Relaxed structures from a DFT study of the (11-23)[1-100] symmetric tilt grain boundary in hcp Zr

They can include metastable forms and reference structures, such as a clean host or a free molecule. Learned potentials proposed many of the starting structures, and made any amorphous part.

One form of the boundary (Zr92), relaxed in r2SCAN:
92
Lattice="5.6207 0 0 0 14.1785 0 0 0 27.4227" pbc="T T T"
Zr 3.417 0.787 0.11
Zr 0.607 7.876 0.11
Zr 5.271 4.836 0.596
Zr 2.462 11.925 0.596
Zr 0.556 1.906 1.017
Zr 3.366 8.995 1.017
Zr 2.451 5.984 1.863
Zr 5.261 13.074 1.863
Zr 3.322 2.987 2.379
Zr 0.512 10.077 2.378
Zr 2.362 -0.001 2.948
Zr 5.173 7.09 2.949
Zr 0.511 4.103 3.519
Zr 3.322 11.191 3.519
Zr 5.261 1.105 4.035
Zr 2.451 8.194 4.035
Zr 3.367 5.184 4.88
Zr 0.556 12.273 4.88
Zr 2.461 2.254 5.301
Zr 5.272 9.342 5.301
Zr 0.607 6.302 5.787
Zr 3.417 13.392 5.788
Zr 5.336 3.331 6.511
Zr 2.526 10.42 6.511
Zr 0.481 0.4 6.923
Zr 3.291 7.489 6.923
Zr 2.271 4.482 8.109
Zr 5.082 11.571 8.109
Zr 3.182 1.468 8.274
Zr 0.371 8.556 8.275
Zr 5.049 5.572 8.487
Zr 2.24 12.662 8.488
Zr 5.62 2.894 9.805
Zr 2.811 7.052 9.804
Zr 2.811 9.983 9.804
Zr 0 14.141 9.804
Zr 0.571 5.573 11.121
Zr 3.382 12.661 11.122
Zr 2.439 1.466 11.333
Zr 5.249 8.557 11.334
Zr 3.349 4.482 11.5
Zr 0.54 11.571 11.499
Zr 5.14 0.4 12.686
Zr 2.329 7.489 12.685
Zr 0.284 3.331 13.097
Zr 3.095 10.42 13.098
Zr 5.014 6.303 13.821
Zr 2.203 13.391 13.821
Zr 3.159 2.253 14.307
Zr 0.349 9.343 14.308
Zr 2.254 5.184 14.728
Zr 5.064 12.273 14.729
Zr 0.36 1.105 15.574
Zr 3.17 8.194 15.574
Zr 5.109 4.102 16.089
Zr 2.299 11.192 16.09
Zr 3.258 0.001 16.66
Zr 0.448 7.088 16.66
Zr 2.299 2.988 17.231
Zr 5.109 10.076 17.23
Zr 3.17 5.984 17.746
Zr 0.359 13.074 17.746
Zr 5.065 1.906 18.591
Zr 2.254 8.995 18.591
Zr 0.348 4.836 19.013
Zr 3.16 11.925 19.012
Zr 2.204 0.787 19.499
Zr 5.014 7.876 19.499
Zr 3.095 3.758 20.223
Zr 0.284 10.848 20.222
Zr 2.329 6.689 20.634
Zr 5.14 13.779 20.634
Zr 0.538 2.607 21.82
Zr 3.35 9.696 21.82
Zr 5.25 5.623 21.987
Zr 2.439 12.711 21.985
Zr 3.381 1.517 22.199
Zr 0.572 8.607 22.198
Zr 0 0.037 23.516
Zr 2.81 4.195 23.515
Zr 2.81 7.126 23.515
Zr 0.001 11.285 23.516
Zr 2.238 1.517 24.833
Zr 5.05 8.606 24.832
Zr 0.372 5.622 25.046
Zr 3.181 12.712 25.045
Zr 5.081 2.607 25.211
Zr 2.272 9.697 25.211
Zr 3.291 6.689 26.397
Zr 0.481 13.778 26.397
Zr 2.526 3.759 26.809
Zr 5.336 10.848 26.808

One form of the boundary (Zr46), relaxed in r2SCAN:
{"group": "C222_1", "cell": {"a": 5.621, "b": 14.179, "c": 27.42}, "sites": [["Zr", "4a", 0.0799, 0, 0.5], ["Zr", "4b", 0, 0.2956, 0.75], ["Zr", "4b", 0, 0.4977, 0.25], ["Zr", "8c", 0.0504, 0.2651, 0.63], ["Zr", "8c", 0.0622, 0.1588, 0.4142], ["Zr", "8c", 0.0642, 0.4221, 0.5396], ["Zr", "8c", 0.0659, 0.1037, 0.1942], ["Zr", "8c", 0.0846, 0.4718, 0.8551], ["Zr", "8c", 0.0908, 0.2108, 0.9792], ["Zr", "8c", 0.0959, 0.3163, 0.3118], ["Zr", "8c", 0.0987, 0.3655, 0.0705], ["Zr", "8c", 0.1017, 0.1068, 0.702], ["Zr", "8c", 0.1077, 0.0556, 0.8965]]}

One form of the boundary (Zr46), relaxed in r2SCAN:
{"group": "C222_1", "cell": {"a": 5.621, "b": 14.179, "c": 27.423}, "sites": [["Zr", "4a", 0.0795, 0.5, 0], ["Zr", "4b", 0, 0.0028, 0.75], ["Zr", "4b", 0, 0.2039, 0.25], ["Zr", "8c", 0.0503, 0.2348, 0.1299], ["Zr", "8c", 0.062, 0.3412, 0.9142], ["Zr", "8c", 0.0636, 0.0779, 0.0396], ["Zr", "8c", 0.0661, 0.3966, 0.6942], ["Zr", "8c", 0.0857, 0.0281, 0.3551], ["Zr", "8c", 0.0915, 0.2894, 0.4792], ["Zr", "8c", 0.0957, 0.184, 0.8118], ["Zr", "8c", 0.0991, 0.1345, 0.5704], ["Zr", "8c", 0.1014, 0.3929, 0.202], ["Zr", "8c", 0.1081, 0.4444, 0.3965]]}

One form of the boundary (Zr90), relaxed in r2SCAN:
90
Lattice="5.6207 0 0 0 14.1785 0 0 0 26.6355" pbc="T T T"
Zr 2.163 0.873 0.021
Zr 4.015 4.954 0.543
Zr 1.323 12.058 0.583
Zr 5.055 1.958 1.23
Zr 2.214 9.056 1.194
Zr 1.251 6.087 1.516
Zr 4.13 13.153 1.645
Zr 5.054 10.15 2.214
Zr 2.213 3.112 2.297
Zr 4.16 7.185 2.797
Zr 1.372 0.158 2.951
Zr 2.148 11.266 3.427
Zr 5.131 4.205 3.527
Zr 4.125 1.281 4.189
Zr 1.296 8.203 4.238
Zr 2.281 5.26 4.423
Zr 4.898 12.484 4.572
Zr 4.043 9.434 5.074
Zr 1.306 2.242 5.478
Zr 4.754 6.513 5.773
Zr 2.039 13.517 5.851
Zr 1.215 10.563 6.21
Zr 4.246 3.496 6.416
Zr 1.337 4.927 7.226
Zr 4.666 0.406 7.338
Zr 2.406 7.773 7.403
Zr 3.92 11.598 7.38
Zr 5.286 8.413 7.996
Zr 2.597 2.482 8.493
Zr 4.2 5.655 8.8
Zr 1.627 13.74 8.934
Zr 0.593 10.93 9.107
Zr 0.017 2.619 9.433
Zr 3.241 9.716 9.745
Zr 1.332 5.453 10.207
Zr 4.214 12.741 10.295
Zr 0.637 8.443 10.984
Zr 3.356 1.343 11.066
Zr 4.256 4.306 11.623
Zr 3.482 7.249 11.689
Zr 1.523 11.546 11.71
Zr 0.538 0.311 12.039
Zr 1.431 3.242 12.561
Zr 4.367 10.306 12.581
Zr 0.739 6.24 13.164
Zr 3.458 13.306 13.339
Zr 4.298 2.12 13.901
Zr 1.605 9.225 13.861
Zr 3.407 5.123 14.512
Zr 0.566 12.22 14.548
Zr 4.369 8.091 14.834
Zr 1.49 1.025 14.963
Zr 0.567 4.029 15.531
Zr 3.407 11.067 15.615
Zr 1.46 6.994 16.114
Zr 4.249 14.02 16.268
Zr 3.473 2.912 16.745
Zr 0.49 9.973 16.845
Zr 1.496 12.898 17.507
Zr 4.324 5.976 17.555
Zr 3.339 8.918 17.74
Zr 0.723 1.694 17.89
Zr 1.578 4.745 18.392
Zr 4.314 11.936 18.796
Zr 0.867 7.665 19.091
Zr 3.582 0.661 19.168
Zr 4.406 3.616 19.528
Zr 1.374 10.683 19.734
Zr 4.284 9.251 20.544
Zr 1.7 2.58 20.697
Zr 3.215 6.405 20.72
Zr 0.955 13.773 20.656
Zr 0.335 5.766 21.314
Zr 3.023 11.696 21.811
Zr 1.421 8.523 22.118
Zr 3.994 0.438 22.252
Zr 5.028 3.248 22.425
Zr 5.604 11.559 22.751
Zr 2.379 4.463 23.063
Zr 4.289 8.726 23.525
Zr 1.406 1.437 23.613
Zr 4.983 5.736 24.302
Zr 2.265 12.835 24.384
Zr 1.365 9.872 24.941
Zr 4.097 2.632 25.027
Zr 2.138 6.929 25.007
Zr 5.083 13.867 25.357
Zr 1.254 3.873 25.898
Zr 4.19 10.936 25.879
Zr 4.882 7.938 26.482

One form of the boundary (Zr44), relaxed in r2SCAN:
{"group": "P2_1/c", "cell": {"a": 5.621, "b": 25.99, "c": 7.626, "beta": 111.62}, "sites": [["Zr", "4e", 0.0431, 0.1511, 0.2585], ["Zr", "4e", 0.0767, 0.6804, 0.6484], ["Zr", "4e", 0.1071, 0.5574, 0.5521], ["Zr", "4e", 0.1475, 0.5736, 0.9705], ["Zr", "4e", 0.1522, 0.2334, 0.6194], ["Zr", "4e", 0.2735, 0.039, 0.3702], ["Zr", "4e", 0.3231, 0.0099, 0.7915], ["Zr", "4e", 0.3718, 0.6766, 0.072], ["Zr", "4e", 0.385, 0.1253, 0.6863], ["Zr", "4e", 0.4225, 0.7222, 0.4404], ["Zr", "4e", 0.4694, 0.103, 0.101]]}

One form of the boundary (Zr90), relaxed in r2SCAN:
90
Lattice="5.6207 0 0 0 14.1785 0 0 0 26.6436" pbc="T T T"
Zr 2.092 11.466 0.406
Zr 4.849 4.412 0.466
Zr 3.01 8.528 1.015
Zr 0.042 1.352 1.147
Zr 4.79 12.541 1.673
Zr 1.961 5.527 1.761
Zr 0.131 9.622 2.065
Zr 2.896 2.507 2.156
Zr 4.751 6.655 2.739
Zr 2.011 13.658 2.829
Zr 0.044 3.65 3.33
Zr 2.845 10.753 3.43
Zr 2.046 7.736 3.936
Zr 4.691 0.632 4.06
Zr 0.099 11.895 4.686
Zr 2.906 4.647 4.759
Zr 1.912 1.674 4.975
Zr 4.923 8.949 5.053
Zr 0.164 5.883 5.574
Zr 2.892 12.833 5.994
Zr 5.069 2.961 6.296
Zr 2.167 9.943 6.392
Zr 3 7.003 6.716
Zr 5.562 14.118 6.945
Zr 2.867 1.373 7.759
Zr 5.131 11.04 7.804
Zr 1.809 4.226 7.937
Zr 0.263 8.036 7.869
Zr 4.556 4.875 8.504
Zr 1.61 13.085 8.99
Zr 0.01 2.11 9.324
Zr 2.652 10.231 9.514
Zr 3.62 7.385 9.616
Zr 4.194 13.225 9.968
Zr 0.965 6.186 10.268
Zr 2.883 1.868 10.757
Zr 5.613 9.249 10.76
Zr 3.574 4.883 11.479
Zr 0.91 12.007 11.606
Zr 5.586 0.762 12.137
Zr 0.733 3.698 12.207
Zr 2.726 8.024 12.207
Zr 3.745 10.984 12.624
Zr 5.464 6.744 13.08
Zr 2.813 13.911 13.135
Zr 3.529 2.713 13.728
Zr 0.771 9.767 13.788
Zr 2.611 5.651 14.337
Zr 5.579 12.826 14.468
Zr 0.831 1.638 14.994
Zr 3.66 8.652 15.083
Zr 5.49 4.557 15.387
Zr 2.725 11.671 15.478
Zr 0.869 7.523 16.06
Zr 3.61 0.52 16.151
Zr 5.576 10.529 16.652
Zr 2.776 3.426 16.752
Zr 3.574 6.443 17.258
Zr 0.93 13.546 17.382
Zr 5.521 2.283 18.008
Zr 2.715 9.532 18.08
Zr 3.709 12.504 18.297
Zr 0.698 5.229 18.374
Zr 5.456 8.295 18.896
Zr 2.729 1.345 19.315
Zr 0.551 11.218 19.618
Zr 3.454 4.236 19.714
Zr 2.621 7.176 20.038
Zr 0.058 0.06 20.267
Zr 0.489 3.138 21.125
Zr 2.753 12.806 21.081
Zr 5.357 6.142 21.191
Zr 3.812 9.953 21.258
Zr 1.065 9.303 21.826
Zr 4.011 1.093 22.311
Zr 5.611 12.069 22.646
Zr 2.969 3.948 22.835
Zr 2 6.794 22.937
Zr 1.427 0.953 23.29
Zr 4.656 7.992 23.59
Zr 0.007 4.93 24.082
Zr 2.738 12.311 24.079
Zr 2.046 9.296 24.801
Zr 4.711 2.172 24.928
Zr 2.895 6.154 25.529
Zr 4.887 10.48 25.529
Zr 0.034 13.416 25.459
Zr 1.875 3.195 25.946
Zr 0.157 7.434 26.402
Zr 2.807 0.268 26.457

One form of the boundary (Zr86), relaxed in r2SCAN:
86
Lattice="5.6207 0 0 0 14.1785 0 0 0 25.5536" pbc="T T T"
Zr 3.918 11.811 0.526
Zr 1.532 1.882 0.611
Zr 0.58 4.981 0.632
Zr 3.446 6.081 1.03
Zr 4.463 8.95 1.544
Zr 1.671 10.216 1.776
Zr 0.735 13.192 1.753
Zr 4.832 2.701 2.366
Zr 3.553 14.167 2.391
Zr 1.312 7.469 2.881
Zr 2.005 3.938 2.965
Zr 4.789 5.368 3.656
Zr 5.064 11.119 3.945
Zr 1.341 0.957 4.048
Zr 2.272 12.107 4.228
Zr 4.103 8.111 4.616
Zr 3.594 2.586 5.293
Zr 1.584 6.18 5.36
Zr 4.457 13.839 5.444
Zr 1.546 9.452 5.643
Zr 0.723 3.323 5.704
Zr 4.276 5.325 6.658
Zr 0.999 12.198 6.947
Zr 3.859 11.199 7.129
Zr 1.87 0.876 7.176
Zr 4.996 8.343 7.627
Zr 2.225 7.337 8.02
Zr 1.549 4.41 8.304
Zr 4.274 2.83 8.473
Zr 4.739 14.077 8.597
Zr 1.606 9.981 8.941
Zr 4.531 5.858 9.525
Zr 2.236 12.757 9.775
Zr 1.538 1.75 10.046
Zr 5.001 11.645 10.342
Zr 3.901 8.771 10.596
Zr 1.126 7.635 10.916
Zr 2.189 4.651 11.33
Zr 5.001 3.467 11.534
Zr 3.83 0.567 11.601
Zr 1.775 10.615 12.099
Zr 0.971 13.715 12.298
Zr 4.45 6.324 12.581
Zr 1.703 2.368 13.303
Zr 5.041 9.198 13.409
Zr 4.088 12.297 13.387
Zr 2.175 8.098 13.807
Zr 1.157 5.229 14.32
Zr 4.885 0.986 14.53
Zr 3.95 3.962 14.553
Zr 0.789 11.477 15.143
Zr 2.068 0.012 15.168
Zr 4.309 6.71 15.658
Zr 3.616 10.24 15.741
Zr 0.832 8.811 16.433
Zr 0.556 3.06 16.722
Zr 4.28 13.221 16.825
Zr 3.349 2.072 17.005
Zr 1.518 6.067 17.393
Zr 4.036 7.998 18.137
Zr 2.026 11.592 18.07
Zr 1.164 0.339 18.221
Zr 4.075 4.726 18.42
Zr 4.897 10.856 18.48
Zr 1.345 8.853 19.435
Zr 4.621 1.98 19.724
Zr 1.761 2.979 19.905
Zr 3.751 13.303 19.953
Zr 0.624 5.835 20.403
Zr 3.396 6.841 20.797
Zr 4.071 9.769 21.081
Zr 1.347 11.349 21.25
Zr 0.882 0.102 21.374
Zr 4.015 4.197 21.718
Zr 1.09 8.321 22.302
Zr 3.385 1.422 22.552
Zr 4.083 12.428 22.822
Zr 0.62 2.534 23.118
Zr 1.72 5.407 23.372
Zr 4.495 6.544 23.693
Zr 3.432 9.528 24.107
Zr 0.62 10.711 24.31
Zr 1.791 13.612 24.378
Zr 3.845 3.563 24.876
Zr 4.649 0.463 25.075
Zr 1.171 7.854 25.357

The cleaved cell (Zr46, net moment 1.5 μB), relaxed in r2SCAN:
46
Lattice="5.6207 0 0 2.8103 7.0893 0 0 0 40.4199" pbc="T T F"
Zr 3.566 3.903 7.13
Zr 4.504 6.829 7.611
Zr 6.333 2.873 8.174
Zr 7.436 5.831 8.552
Zr 3.53 1.687 9.117
Zr 4.621 4.76 9.91
Zr 0.779 0.669 10.385
Zr 1.862 3.679 10.912
Zr 6.499 6.625 11.523
Zr 4.528 2.547 12.087
Zr 3.619 5.566 12.96
Zr 1.739 1.404 13.306
Zr 6.379 4.438 13.784
Zr 4.436 0.311 14.528
Zr 3.708 3.233 14.969
Zr 4.732 6.235 16.155
Zr 0.995 2.166 16.296
Zr 7.569 5.153 16.495
Zr 4.197 0.743 17.827
Zr 4.188 3.678 17.846
Zr 6.434 5.155 19.139
Zr 1.762 2.171 19.358
Zr 3.656 6.243 19.519
Zr 4.718 3.21 20.709
Zr 3.93 0.283 21.126
Zr 2.004 4.386 21.831
Zr 1.054 1.351 22.356
Zr 4.77 5.529 22.763
Zr 3.856 2.512 23.562
Zr 7.544 6.585 24.116
Zr 6.613 3.621 24.687
Zr 1.954 0.613 25.282
Zr 3.84 4.73 25.838
Zr 4.776 1.754 26.474
Zr 6.643 5.845 27.04
Zr 1.963 2.852 27.613
Zr 3.849 6.961 28.224
Zr 4.76 3.976 28.821
Zr 3.77 0.994 29.417
Zr 7.613 5.11 30.001
Zr 0.986 2.079 30.53
Zr 4.855 6.113 31.267
Zr 3.763 3.171 31.784
Zr 4.83 0.241 32.207
Zr 6.717 4.18 32.781
Zr 2.011 1.254 33.29

The cleaved cell (Zr46, net moment 1.1 μB), relaxed in r2SCAN:
46
Lattice="5.6207 0 0 2.8103 7.0893 0 0 0 40.4199" pbc="T T F"
Zr 1.893 4.251 7.097
Zr 3.808 0.081 7.603
Zr 4.712 3.222 8.21
Zr 3.659 6.153 8.623
Zr 1.933 2.004 9.109
Zr 6.508 5.068 9.854
Zr 4.678 1.013 10.402
Zr 3.663 3.965 11.002
Zr 4.655 6.965 11.583
Zr 6.535 2.848 12.16
Zr 7.445 5.837 12.758
Zr 3.714 1.758 13.382
Zr 4.653 4.733 13.979
Zr 0.905 0.61 14.518
Zr 1.872 3.626 15.107
Zr 6.568 6.589 15.696
Zr 4.636 2.519 16.261
Zr 3.725 5.542 17.069
Zr 1.815 1.362 17.444
Zr 6.49 4.394 17.98
Zr 4.547 0.287 18.685
Zr 3.779 3.217 19.114
Zr 4.832 6.246 20.298
Zr 1.101 2.175 20.456
Zr 2.053 5.159 20.672
Zr 4.285 0.757 21.979
Zr 4.299 3.687 21.981
Zr 6.537 5.179 23.318
Zr 1.863 2.197 23.525
Zr 3.759 6.259 23.651
Zr 4.794 3.259 24.853
Zr 4.068 0.336 25.279
Zr 2.104 4.456 26.025
Zr 1.133 1.418 26.553
Zr 4.879 5.6 26.852
Zr 3.943 2.563 27.705
Zr 7.605 6.628 28.295
Zr 6.686 3.676 28.876
Zr 2.113 0.654 29.458
Zr 3.894 4.794 29.986
Zr 4.892 1.771 30.564
Zr 6.644 5.773 31.34
Zr 2.123 2.835 31.812
Zr 3.848 6.994 32.22
Zr 4.763 3.854 32.814
Zr 3.857 0.934 33.323
